Relaxed structures from a DFT study of a vacancy of W beside an adatom of H in free-standing monolayer 2H-WSe2

They can include metastable forms and reference structures, such as a clean host or a free molecule. Learned potentials proposed many of the starting structures, and made any amorphous part.

A slab (HSe72W35, charge +2, net moment 1 μB), relaxed in r2SCAN+rVV10:
108
Lattice="19.7951 0 0 -9.8975 17.143 0 0 0 19" pbc="T T F"
Se 3.297 1.904 7.184
Se 6.613 1.908 7.199
Se 9.906 1.907 7.216
Se 13.202 1.897 7.244
Se 0.025 1.971 7.221
Se 14.842 4.743 7.223
Se -1.655 4.785 7.192
Se 1.66 4.834 7.166
Se 4.959 4.773 7.198
Se 8.254 4.765 7.213
Se 11.547 4.757 7.221
Se -3.306 7.621 7.207
Se -0.001 7.637 7.205
Se 3.308 7.637 7.21
Se 6.604 7.626 7.215
Se 9.893 7.622 7.22
Se 13.189 7.615 7.209
Se -4.951 10.47 7.207
Se -1.645 10.479 7.206
Se 1.653 10.485 7.219
Se 4.948 10.479 7.238
Se 8.243 10.486 7.244
Se 11.529 10.483 7.223
Se -6.583 13.319 7.193
Se -3.284 13.324 7.205
Se 0.009 13.333 7.219
Se -8.184 16.185 7.224
Se -4.88 16.165 7.169
Se -1.63 16.19 7.212
Se 1.651 16.19 7.239
Se 16.522 1.852 7.287
Se 3.304 13.337 7.26
Se 6.574 13.328 7.277
Se 9.864 13.384 7.288
Se 4.932 16.173 7.276
Se 8.361 16.256 7.624
W 1.655 2.95 8.825
W -6.518 17.101 8.825
W 6.609 0.004 8.869
W 9.894 0.009 8.891
W 13.177 0.002 8.925
W -1.639 2.926 8.896
W 4.95 2.858 8.855
W 8.25 2.857 8.878
W 11.543 2.857 8.896
W 14.85 2.853 8.912
W 0.001 5.725 8.865
W 3.307 5.722 8.867
W 6.599 5.717 8.877
W 9.898 5.715 8.884
W 13.197 5.716 8.884
W 16.49 5.716 8.877
W -1.655 8.578 8.873
W 1.65 8.578 8.879
W 4.955 8.565 8.89
W 8.245 8.569 8.895
W 11.548 8.571 8.884
W 14.838 8.567 8.875
W -3.296 11.422 8.874
W -0.003 11.427 8.885
W 3.29 11.418 8.907
W 6.589 11.411 8.925
W 9.896 11.435 8.912
W 13.195 11.423 8.877
W -8.184 14.263 8.899
W -4.938 14.282 8.866
W -1.644 14.283 8.879
W 1.635 14.284 8.907
W 8.162 14.216 9.002
W 4.938 14.28 8.956
W 6.494 17.104 9.002
Se 0.012 1.878 10.405
Se -8.262 16.211 10.414
Se 3.27 1.889 10.481
Se 6.59 1.909 10.536
Se 1.651 4.792 10.542
Se 4.948 4.754 10.534
Se 8.246 4.761 10.546
Se -3.303 7.626 10.541
Se -0.004 7.627 10.538
Se 3.296 7.615 10.546
Se -4.945 10.47 10.541
Se -1.655 10.473 10.548
Se -3.295 13.326 10.539
Se -4.924 16.178 10.543
Se -1.655 16.19 10.547
Se 9.886 1.912 10.56
Se 13.182 1.921 10.579
Se 16.515 1.926 10.588
Se -1.645 4.812 10.559
Se 11.544 4.769 10.554
Se 14.844 4.775 10.557
Se 6.599 7.606 10.559
Se 9.902 7.614 10.554
Se 13.197 7.62 10.551
Se 4.929 10.445 10.576
Se 1.634 10.466 10.561
Se 8.254 10.456 10.578
Se 11.558 10.468 10.557
Se -6.552 13.312 10.559
Se -0.017 13.325 10.562
Se 3.262 13.312 10.588
Se 6.533 13.256 10.647
Se 9.925 13.339 10.589
Se 1.613 16.19 10.576
Se 4.849 16.173 10.647
Se 8.162 16.142 10.735
H 7.299 15.644 11.834

A slab (HSe72W35, charge +2, net moment 1 μB), relaxed in r2SCAN+rVV10:
108
Lattice="19.7951 0 0 -9.8975 17.143 0 0 0 19" pbc="T T F"
Se -6.541 13.287 7.641
Se 6.543 13.287 7.639
Se 6.58 1.917 7.697
Se 9.898 1.914 7.681
Se 13.217 1.917 7.696
Se 4.937 4.758 7.716
Se 8.243 4.762 7.692
Se 11.553 4.762 7.692
Se 14.86 4.759 7.716
Se -3.296 7.619 7.709
Se 0.001 7.617 7.733
Se 3.297 7.618 7.709
Se 6.596 7.608 7.685
Se 9.899 7.61 7.683
Se 13.2 7.609 7.686
Se -4.937 10.46 7.681
Se -1.644 10.471 7.689
Se 1.645 10.471 7.689
Se 4.939 10.46 7.68
Se 8.245 10.46 7.669
Se 11.552 10.46 7.669
Se -3.284 13.327 7.678
Se 0.001 13.33 7.677
Se 3.285 13.327 7.677
Se 9.898 13.336 7.659
Se -8.215 16.137 7.718
Se 8.212 16.137 7.712
Se -4.929 16.184 7.667
Se -1.645 16.197 7.679
Se 1.646 16.197 7.679
Se 4.929 16.184 7.665
Se 3.229 1.906 7.767
Se 16.567 1.907 7.765
Se -1.638 4.791 7.75
Se 1.639 4.791 7.75
Se 0.001 1.776 8.122
W 6.602 0.003 9.35
W 9.898 0.01 9.346
W 13.195 0.003 9.349
W 8.247 8.567 9.347
W 11.55 8.567 9.348
W 3.295 11.425 9.349
W 6.597 11.416 9.338
W 9.899 11.425 9.327
W 13.2 11.415 9.339
W -8.168 14.228 9.304
W 8.169 14.227 9.303
W -4.94 14.279 9.34
W -1.641 14.288 9.345
W 1.642 14.288 9.344
W 4.942 14.279 9.339
W 4.937 2.855 9.386
W 8.248 2.855 9.356
W 11.548 2.855 9.356
W 14.86 2.855 9.385
W -3.309 5.731 9.397
W 0.001 5.733 9.432
W 3.311 5.732 9.397
W 6.599 5.717 9.366
W 9.898 5.712 9.354
W 13.198 5.717 9.366
W -1.655 8.588 9.378
W 1.656 8.588 9.378
W 4.96 8.57 9.36
W 14.837 8.57 9.361
W -3.293 11.425 9.35
W 0.001 11.434 9.356
W -6.541 17.097 9.377
W 6.541 17.098 9.373
W -1.664 2.979 9.482
W 1.666 2.98 9.483
Se -8.241 16.169 10.916
Se 8.247 16.17 10.908
H 0.006 0.81 11.004
Se 6.608 1.9 11.029
Se 9.898 1.905 11.023
Se 13.189 1.9 11.029
Se 8.255 4.76 11.025
Se 11.542 4.76 11.025
Se 6.61 7.624 11.029
Se 9.898 7.619 11.016
Se 13.186 7.623 11.03
Se -3.317 7.654 11.046
Se 3.319 7.654 11.046
Se -4.95 10.479 11.017
Se -1.65 10.498 11.033
Se 1.652 10.498 11.032
Se 4.952 10.48 11.016
Se 8.256 10.477 11.005
Se 11.541 10.477 11.006
Se -6.57 13.311 11.019
Se -3.288 13.332 11.011
Se 0.001 13.341 11.019
Se 3.291 13.332 11.01
Se 6.571 13.31 11.017
Se 9.898 13.36 10.957
Se -4.902 16.16 11.036
Se -1.641 16.191 11.013
Se 1.643 16.191 11.013
Se 4.905 16.16 11.034
Se 3.297 1.878 11.066
Se 16.5 1.876 11.064
Se 4.969 4.766 11.05
Se 14.828 4.765 11.05
Se -1.687 4.875 11.13
Se 1.689 4.876 11.13
Se 0.001 7.671 11.06
Se 0 2.251 11.361

A slab (HSe72W35, charge +2, net moment 3 μB), relaxed in r2SCAN+rVV10:
108
Lattice="19.7951 0 0 -9.8975 17.143 0 0 0 19" pbc="T T F"
Se 3.282 1.888 7.215
Se 6.604 1.902 7.207
Se 9.907 1.905 7.228
Se 13.206 1.891 7.244
Se 0.022 2.006 7.22
Se 14.85 4.743 7.232
Se -1.652 4.795 7.185
Se 1.658 4.838 7.17
Se 4.957 4.764 7.211
Se 8.254 4.758 7.22
Se 11.548 4.756 7.229
Se -3.307 7.624 7.216
Se 0.003 7.643 7.213
Se 3.312 7.637 7.212
Se 6.603 7.624 7.224
Se 9.899 7.621 7.226
Se 13.193 7.613 7.22
Se -4.947 10.477 7.218
Se -1.645 10.48 7.215
Se 1.655 10.488 7.227
Se 4.954 10.482 7.236
Se 11.535 10.482 7.235
Se -6.594 13.328 7.232
Se -3.287 13.324 7.217
Se 0.012 13.336 7.228
Se -4.89 16.163 7.194
Se -1.632 16.185 7.225
Se 1.655 16.189 7.247
Se 16.526 1.86 7.282
Se 8.246 10.481 7.252
Se 3.31 13.334 7.259
Se 6.596 13.339 7.29
Se 9.879 13.363 7.285
Se -8.229 16.205 7.298
Se 4.938 16.175 7.27
Se 8.379 16.274 7.62
W 1.65 2.967 8.844
W 6.613 0.004 8.883
W 9.895 0.005 8.9
W 13.187 0 8.929
W 4.949 2.85 8.869
W 14.847 2.848 8.915
W -1.646 2.946 8.896
W 8.243 2.85 8.887
W 11.554 2.853 8.902
W -3.291 5.717 8.885
W -0.002 5.727 8.869
W 3.302 5.727 8.874
W 6.603 5.713 8.884
W 9.896 5.715 8.891
W 13.2 5.711 8.892
W -1.654 8.578 8.881
W 1.661 8.579 8.884
W 4.95 8.572 8.894
W 8.25 8.56 8.902
W 11.551 8.57 8.894
W 14.84 8.573 8.885
W -3.293 11.425 8.886
W -0.003 11.431 8.893
W 3.301 11.418 8.91
W 6.587 11.409 8.928
W 9.898 11.429 8.924
W 13.204 11.411 8.896
W -8.224 14.253 8.932
W -4.924 14.282 8.89
W -1.645 14.276 8.892
W 1.647 14.281 8.913
W -6.532 17.074 8.863
W 8.217 14.216 9.01
W 4.934 14.285 8.954
W 6.516 17.094 8.986
Se 0.014 1.908 10.416
Se 3.26 1.887 10.497
Se 4.947 4.753 10.54
Se -3.302 7.624 10.55
Se 0.002 7.631 10.541
Se -8.227 16.19 10.494
Se 6.587 1.906 10.552
Se 9.892 1.911 10.564
Se 13.191 1.913 10.587
Se 16.527 1.924 10.578
Se -1.639 4.814 10.573
Se 1.649 4.805 10.555
Se 8.247 4.756 10.554
Se 11.546 4.765 10.56
Se 14.853 4.769 10.561
Se 3.301 7.616 10.555
Se 6.596 7.607 10.562
Se 9.905 7.612 10.564
Se 13.201 7.614 10.559
Se -4.938 10.469 10.559
Se -1.65 10.472 10.557
Se 1.64 10.47 10.564
Se 4.935 10.45 10.584
Se 8.25 10.45 10.583
Se 11.558 10.462 10.572
Se -6.555 13.311 10.571
Se -3.288 13.322 10.561
Se -0.007 13.327 10.57
Se 3.273 13.311 10.593
Se 6.55 13.271 10.635
Se 9.93 13.308 10.622
Se -4.914 16.176 10.569
Se -1.65 16.185 10.558
Se 1.623 16.189 10.579
Se 4.872 16.175 10.645
Se 8.199 16.152 10.722
H 7.345 15.657 11.83

A slab (HSe72W35, net moment 1 μB), relaxed in r2SCAN+rVV10:
108
Lattice="19.7951 0 0 -9.8975 17.143 0 0 0 19" pbc="T T F"
Se 3.251 1.866 7.228
Se 6.594 1.892 7.236
Se -0.011 2.072 7.159
Se -1.666 4.816 7.226
Se 4.943 4.757 7.231
Se 8.245 4.755 7.249
Se 1.66 4.858 7.197
Se -3.305 7.636 7.242
Se 3.311 7.649 7.243
Se 0.001 7.659 7.234
Se -1.641 10.488 7.248
Se -4.885 16.149 7.225
Se 9.9 1.899 7.255
Se 13.206 1.892 7.274
Se 16.532 1.861 7.308
Se 14.844 4.745 7.257
Se 11.545 4.752 7.256
Se 6.601 7.619 7.257
Se 9.892 7.615 7.26
Se 13.19 7.613 7.252
Se -4.945 10.471 7.25
Se 1.663 10.496 7.258
Se 4.959 10.488 7.275
Se 8.247 10.481 7.289
Se 11.533 10.477 7.275
Se -6.591 13.313 7.268
Se -3.28 13.32 7.251
Se 0.018 13.336 7.26
Se 3.32 13.341 7.293
Se 6.613 13.345 7.328
Se 9.888 13.361 7.34
Se -8.199 16.149 7.282
Se -1.628 16.182 7.252
Se 1.663 16.187 7.274
Se 4.96 16.178 7.313
Se 8.444 16.296 7.678
W 1.589 2.951 8.827
W 9.901 -0.001 8.926
W 4.925 2.84 8.881
W 8.237 2.847 8.911
W 14.852 2.849 8.939
W -1.64 2.944 8.913
W 11.545 2.851 8.927
W -3.311 5.739 8.909
W 3.306 5.737 8.897
W 6.588 5.703 8.909
W 9.892 5.705 8.918
W 13.196 5.709 8.918
W 0.001 5.754 8.888
W -1.65 8.586 8.91
W 1.654 8.587 8.912
W 4.952 8.572 8.925
W 8.245 8.56 8.934
W 11.546 8.56 8.926
W 14.844 8.57 8.915
W -6.583 11.404 8.928
W -3.29 11.421 8.918
W 0.006 11.433 8.923
W 3.303 11.427 8.943
W -4.922 14.269 8.919
W -1.637 14.279 8.921
W 1.652 14.285 8.942
W -6.563 17.038 8.866
W -3.283 17.135 8.91
W 13.189 0.001 8.955
W 6.594 11.412 8.964
W 9.895 11.419 8.965
W -8.204 14.232 8.985
W 8.224 14.229 9.05
W 4.947 14.282 8.988
W 6.55 17.106 9.019
Se -0.011 1.934 10.457
Se 3.211 1.865 10.478
Se 6.567 1.902 10.566
Se 9.883 1.907 10.586
Se 13.19 1.916 10.606
Se 16.532 1.936 10.601
Se 4.929 4.735 10.56
Se -1.649 4.83 10.574
Se 1.646 4.795 10.552
Se 8.235 4.75 10.576
Se 11.543 4.76 10.584
Se 14.848 4.769 10.585
Se -3.299 7.633 10.579
Se 0.001 7.637 10.572
Se 3.297 7.621 10.579
Se 6.591 7.595 10.588
Se 9.898 7.601 10.591
Se 13.2 7.61 10.585
Se 8.247 10.444 10.62
Se -4.933 10.46 10.589
Se -1.644 10.476 10.585
Se 1.645 10.473 10.594
Se 4.937 10.451 10.612
Se 11.563 10.451 10.602
Se -6.537 13.285 10.609
Se -3.28 13.321 10.587
Se -0.002 13.328 10.597
Se 3.279 13.319 10.623
Se -8.206 16.135 10.557
Se -4.922 16.174 10.581
Se -1.647 16.187 10.585
Se 1.63 16.191 10.607
Se 6.559 13.273 10.672
Se 9.935 13.299 10.662
Se 4.887 16.184 10.663
Se 8.219 16.162 10.765
H 7.325 15.658 11.841

A slab (HSe72W35, net moment 1 μB), relaxed in r2SCAN+rVV10:
108
Lattice="19.7951 0 0 -9.8975 17.143 0 0 0 19" pbc="T T F"
Se -0.012 2.092 7.623
Se 3.252 1.866 7.728
Se 6.59 1.894 7.73
Se 9.898 1.901 7.743
Se 14.843 4.746 7.737
Se -1.672 4.833 7.698
Se 4.943 4.756 7.719
Se 8.244 4.755 7.736
Se 11.544 4.753 7.742
Se 1.66 4.855 7.68
Se -3.311 7.644 7.725
Se 6.599 7.62 7.74
Se 9.891 7.617 7.746
Se 13.187 7.617 7.738
Se -0.003 7.665 7.715
Se 3.307 7.651 7.724
Se -4.953 10.479 7.74
Se -1.649 10.495 7.734
Se 1.655 10.499 7.74
Se -3.294 13.329 7.747
Se 0.008 13.341 7.747
Se -4.905 16.158 7.734
Se -1.638 16.186 7.745
Se 13.205 1.891 7.756
Se 16.535 1.853 7.779
Se 4.953 10.487 7.757
Se 8.245 10.483 7.775
Se 11.53 10.482 7.764
Se -6.605 13.328 7.771
Se 3.312 13.342 7.779
Se 6.601 13.34 7.806
Se 9.885 13.367 7.837
Se -8.252 16.19 7.85
Se 1.658 16.19 7.761
Se 4.954 16.172 7.795
Se 8.426 16.282 8.16
W 1.597 2.955 9.322
W 9.897 0.002 9.415
W 13.19 0.002 9.44
W 4.924 2.844 9.377
W 8.237 2.85 9.401
W 14.857 2.847 9.414
W 11.547 2.851 9.412
W -1.63 2.95 9.367
W -3.313 5.743 9.389
W 3.304 5.742 9.379
W 6.587 5.705 9.395
W 9.892 5.707 9.404
W 13.197 5.709 9.402
W -0.003 5.759 9.366
W -1.654 8.59 9.392
W 1.649 8.59 9.394
W 4.948 8.572 9.407
W 8.242 8.561 9.419
W 11.544 8.562 9.413
W 14.84 8.574 9.401
W -3.297 11.425 9.408
W 0 11.436 9.409
W 3.297 11.426 9.426
W 6.587 11.412 9.447
W 13.206 11.409 9.421
W -4.932 14.274 9.423
W -1.643 14.283 9.413
W 1.645 14.286 9.428
W -6.572 17.054 9.385
W -3.289 17.14 9.406
W 9.891 11.42 9.455
W -8.214 14.237 9.498
W 8.202 14.211 9.541
W 4.945 14.279 9.473
W 6.553 17.094 9.493
Se -0.005 1.945 10.933
Se 3.214 1.882 10.987
Se 4.927 4.745 11.048
Se -1.65 4.825 11.048
Se 1.644 4.808 11.033
H 9.378 16.613 11.012
Se 6.57 1.908 11.06
Se 9.886 1.91 11.074
Se 13.199 1.919 11.088
Se 16.55 1.926 11.065
Se 8.235 4.754 11.063
Se 11.544 4.761 11.069
Se 14.851 4.764 11.064
Se -3.302 7.634 11.062
Se -0.003 7.639 11.053
Se 3.292 7.625 11.061
Se 6.588 7.598 11.072
Se 9.895 7.603 11.076
Se 13.198 7.609 11.07
Se 4.93 10.449 11.094
Se 8.24 10.444 11.105
Se -4.938 10.462 11.078
Se -1.649 10.477 11.071
Se 1.639 10.474 11.078
Se 11.557 10.452 11.092
Se -6.544 13.283 11.112
Se -3.284 13.323 11.081
Se -0.006 13.33 11.085
Se 3.273 13.318 11.106
Se -8.173 16.115 11.131
Se -4.923 16.18 11.086
Se -1.648 16.191 11.077
Se 1.631 16.193 11.093
Se 6.539 13.259 11.169
Se 9.917 13.299 11.156
Se 4.886 16.182 11.151
Se 8.037 16.049 11.377

A slab (HSe72W35, net moment 3 μB), relaxed in r2SCAN+rVV10:
108
Lattice="19.7951 0 0 -9.8975 17.143 0 0 0 19" pbc="T T F"
Se 3.32 1.911 7.208
Se 6.615 1.906 7.221
Se 9.91 1.902 7.233
Se 0.053 1.953 7.223
Se 14.856 4.735 7.235
Se -1.642 4.779 7.207
Se 1.665 4.816 7.191
Se 4.962 4.774 7.219
Se 8.258 4.763 7.227
Se 11.556 4.754 7.235
Se -3.303 7.62 7.223
Se 0.001 7.635 7.218
Se 3.305 7.634 7.222
Se 6.605 7.625 7.233
Se 9.899 7.621 7.234
Se 13.196 7.613 7.227
Se -4.956 10.478 7.227
Se -1.653 10.48 7.223
Se 1.647 10.481 7.233
Se 4.942 10.474 7.244
Se 11.534 10.485 7.244
Se -6.602 13.34 7.226
Se -3.298 13.331 7.227
Se -0.001 13.332 7.234
Se -4.92 16.179 7.203
Se -1.642 16.188 7.227
Se 1.645 16.183 7.249
Se 16.546 1.842 7.293
Se 13.212 1.889 7.251
Se 8.242 10.484 7.255
Se 3.293 13.327 7.264
Se 6.573 13.323 7.28
Se 9.871 13.37 7.293
Se -8.248 16.226 7.281
Se 4.918 16.159 7.272
Se 8.344 16.245 7.617
W 3.362 0.002 8.873
W 9.891 0 8.902
W 14.863 2.841 8.915
W -1.597 2.912 8.899
W 1.689 2.928 8.852
W 4.962 2.865 8.879
W 8.258 2.857 8.892
W 11.556 2.85 8.904
W -3.295 5.713 8.888
W 0.005 5.729 8.878
W 3.308 5.732 8.884
W 6.606 5.716 8.891
W 9.904 5.713 8.896
W 13.208 5.708 8.895
W -1.652 8.576 8.887
W 1.65 8.575 8.891
W 4.947 8.566 8.9
W 8.25 8.569 8.906
W 11.552 8.568 8.898
W 14.843 8.57 8.89
W -6.597 11.432 8.898
W -3.302 11.425 8.891
W -0.009 11.426 8.897
W 3.287 11.415 8.915
W 6.577 11.405 8.929
W 9.892 11.43 8.925
W -8.221 14.275 8.918
W -4.947 14.288 8.891
W -1.651 14.285 8.895
W 1.633 14.278 8.916
W -3.291 17.141 8.887
W 3.277 17.135 8.93
W 8.175 14.198 9.007
W 4.922 14.268 8.956
W 6.502 17.068 8.982
Se 0.03 1.871 10.43
Se 3.3 1.911 10.527
Se -8.269 16.236 10.469
Se 6.602 1.908 10.551
Se 9.897 1.907 10.566
Se 13.199 1.911 10.582
Se 16.546 1.903 10.568
Se -1.634 4.797 10.563
Se 1.656 4.787 10.554
Se 4.954 4.764 10.55
Se 8.253 4.761 10.558
Se 11.555 4.762 10.561
Se 14.859 4.759 10.562
Se -3.299 7.62 10.552
Se -0.002 7.625 10.551
Se 3.295 7.617 10.56
Se 6.6 7.61 10.564
Se 9.905 7.613 10.564
Se 13.203 7.614 10.56
Se 4.926 10.445 10.584
Se -4.948 10.473 10.558
Se -1.658 10.472 10.559
Se 1.631 10.465 10.568
Se 8.247 10.457 10.585
Se 11.556 10.468 10.568
Se -6.575 13.334 10.574
Se -3.301 13.33 10.555
Se -0.02 13.324 10.571
Se 3.258 13.306 10.594
Se 6.53 13.255 10.644
Se 9.928 13.325 10.604
Se -4.935 16.187 10.564
Se -1.658 16.189 10.562
Se 1.614 16.184 10.582
Se 4.856 16.163 10.642
Se 8.183 16.131 10.712
H 7.312 15.632 11.809

A slab (HSe72W35, net moment 1 μB), relaxed in r2SCAN+rVV10:
108
Lattice="19.7951 0 0 -9.8975 17.143 0 0 0 19" pbc="T T F"
Se 6.584 1.919 7.703
Se 9.898 1.916 7.69
Se 13.211 1.919 7.706
Se 4.935 4.762 7.719
Se 8.244 4.77 7.697
Se 11.551 4.77 7.698
Se 14.859 4.762 7.722
Se -3.292 7.61 7.715
Se -0.001 7.603 7.736
Se 3.291 7.61 7.714
Se 6.595 7.62 7.695
Se 9.897 7.627 7.688
Se 13.199 7.62 7.696
Se -4.93 10.458 7.686
Se -1.641 10.461 7.698
Se 1.642 10.461 7.698
Se 4.93 10.459 7.687
Se 8.245 10.487 7.675
Se 11.549 10.486 7.675
Se -6.527 13.288 7.652
Se -3.272 13.32 7.681
Se 0.001 13.323 7.686
Se 3.274 13.322 7.683
Se 6.528 13.291 7.656
Se 9.896 13.398 7.676
Se -8.14 16.14 7.669
Se 8.153 16.148 7.687
Se -4.908 16.187 7.684
Se -1.637 16.192 7.683
Se 1.639 16.192 7.684
Se 4.914 16.189 7.69
Se 3.246 1.898 7.764
Se 16.546 1.898 7.77
Se -1.639 4.76 7.762
Se 1.637 4.762 7.76
Se -0.001 1.691 8.145
W 8.248 8.587 9.35
W 11.546 8.587 9.35
W -6.582 11.415 9.343
W 6.582 11.415 9.344
W 9.897 11.459 9.325
W -8.136 14.296 9.294
W -4.917 14.27 9.343
W 4.918 14.271 9.347
W 8.136 14.297 9.299
W 6.626 0.001 9.355
W 9.898 0.006 9.352
W 13.169 0.001 9.358
W 4.941 2.862 9.389
W 8.249 2.863 9.359
W 11.545 2.864 9.361
W 14.851 2.863 9.393
W -3.308 5.727 9.402
W -0.001 5.723 9.432
W 3.307 5.726 9.4
W 6.598 5.722 9.369
W 9.897 5.725 9.357
W 13.195 5.722 9.37
W -4.949 8.571 9.365
W -1.651 8.575 9.383
W 1.65 8.575 9.382
W 4.948 8.571 9.364
W -3.287 11.422 9.355
W 0 11.426 9.362
W 3.287 11.422 9.356
W -1.637 14.283 9.351
W 1.638 14.284 9.352
W -6.526 17.109 9.385
W 6.527 17.113 9.397
W -1.664 2.928 9.482
W 1.658 2.928 9.477
Se 9.899 13.427 10.926
H -0.001 0.731 10.981
Se 6.611 1.905 11.03
Se 9.896 1.909 11.023
Se 13.181 1.905 11.033
Se 8.254 4.769 11.025
Se 11.539 4.77 11.026
Se -3.313 7.644 11.05
Se 3.312 7.643 11.049
Se 6.61 7.634 11.026
Se 9.897 7.636 11.015
Se 13.184 7.635 11.027
Se -4.944 10.478 11.021
Se -1.648 10.486 11.035
Se 1.648 10.486 11.036
Se 4.944 10.477 11.022
Se 8.26 10.504 11.004
Se 11.535 10.505 11.004
Se -6.564 13.315 11.008
Se -3.28 13.326 11.018
Se 0 13.333 11.024
Se 3.28 13.326 11.02
Se 6.565 13.314 11.012
Se -8.17 16.164 10.975
Se -4.88 16.162 11.03
Se -1.633 16.188 11.021
Se 1.632 16.188 11.023
Se 4.878 16.162 11.036
Se 8.164 16.165 10.989
Se 3.316 1.873 11.066
Se 16.474 1.878 11.075
Se -1.682 4.84 11.12
Se 1.681 4.839 11.118
Se 4.967 4.769 11.052
Se 14.826 4.772 11.055
Se 0 7.652 11.064
Se -0.001 2.174 11.348

A slab (HSe72W35, net moment 5 μB), relaxed in r2SCAN+rVV10:
108
Lattice="19.7951 0 0 -9.8975 17.143 0 0 0 19" pbc="T T F"
Se 3.288 1.898 7.298
Se 6.598 1.902 7.277
Se 9.897 1.905 7.271
Se 13.195 1.905 7.28
Se 16.502 1.902 7.3
Se -1.653 4.806 7.261
Se 1.641 4.797 7.257
Se 4.947 4.763 7.277
Se 8.247 4.761 7.273
Se 11.547 4.762 7.276
Se 14.845 4.765 7.284
Se -3.303 7.626 7.28
Se -0.002 7.631 7.282
Se 3.299 7.626 7.272
Se 6.599 7.618 7.271
Se 9.898 7.618 7.276
Se 13.196 7.618 7.277
Se -4.944 10.469 7.279
Se -1.648 10.477 7.274
Se 1.647 10.478 7.272
Se 4.944 10.47 7.272
Se 8.247 10.474 7.279
Se 11.55 10.473 7.283
Se -6.561 13.307 7.26
Se -3.289 13.325 7.282
Se 0.001 13.33 7.271
Se 3.293 13.329 7.28
Se 6.572 13.315 7.262
Se 9.899 13.339 7.298
Se -4.921 16.165 7.255
Se -1.643 16.186 7.272
Se 1.643 16.189 7.273
Se 4.92 16.177 7.262
Se -0.015 1.888 7.446
Se -8.267 16.184 7.444
Se 8.289 16.214 7.452
W 9.896 0.001 8.938
W 4.951 2.858 8.944
W 8.25 2.855 8.937
W 11.542 2.856 8.94
W 14.839 2.861 8.949
W -0.002 5.727 8.95
W 3.295 5.728 8.941
W 6.598 5.716 8.937
W 9.896 5.713 8.939
W 13.194 5.717 8.944
W -1.654 8.581 8.945
W 1.654 8.581 8.941
W 4.949 8.569 8.937
W 8.245 8.567 8.94
W 11.549 8.567 8.943
W 14.844 8.57 8.946
W -6.585 11.42 8.95
W -3.293 11.419 8.945
W 0 11.429 8.941
W 3.294 11.421 8.94
W 6.585 11.419 8.943
W 9.898 11.42 8.948
W -4.938 14.277 8.949
W -1.639 14.284 8.941
W 1.641 14.284 8.94
W 4.941 14.281 8.947
W -3.289 17.132 8.941
W 3.284 17.135 8.944
W -1.689 2.961 8.957
W 1.689 2.957 8.961
W -3.299 5.729 8.95
W -8.177 14.199 8.956
W 8.187 14.204 8.955
W -6.491 17.127 8.96
W 6.497 17.131 8.955
Se 0.01 1.922 10.5
Se -8.228 16.191 10.497
Se 8.276 16.206 10.541
Se 3.303 1.906 10.612
Se 6.605 1.903 10.603
Se 9.895 1.905 10.605
Se 13.185 1.906 10.609
Se 16.492 1.912 10.61
Se -1.651 4.812 10.647
Se 1.653 4.815 10.641
Se 4.951 4.768 10.603
Se 8.246 4.761 10.602
Se 11.542 4.761 10.605
Se 14.839 4.769 10.612
Se -3.302 7.63 10.614
Se 0.002 7.638 10.608
Se 3.302 7.628 10.607
Se 6.597 7.616 10.605
Se 9.895 7.615 10.605
Se 13.194 7.617 10.612
Se -4.94 10.468 10.614
Se -1.645 10.479 10.612
Se 1.648 10.479 10.609
Se 4.94 10.465 10.607
Se 8.243 10.465 10.608
Se 11.55 10.466 10.611
Se -6.555 13.307 10.646
Se -3.282 13.325 10.607
Se 0.001 13.33 10.609
Se 3.286 13.325 10.605
Se 6.561 13.298 10.634
Se 9.902 13.325 10.609
Se -4.9 16.166 10.641
Se -1.64 16.188 10.607
Se 1.635 16.188 10.607
Se 4.9 16.174 10.635
H 7.519 15.769 11.745
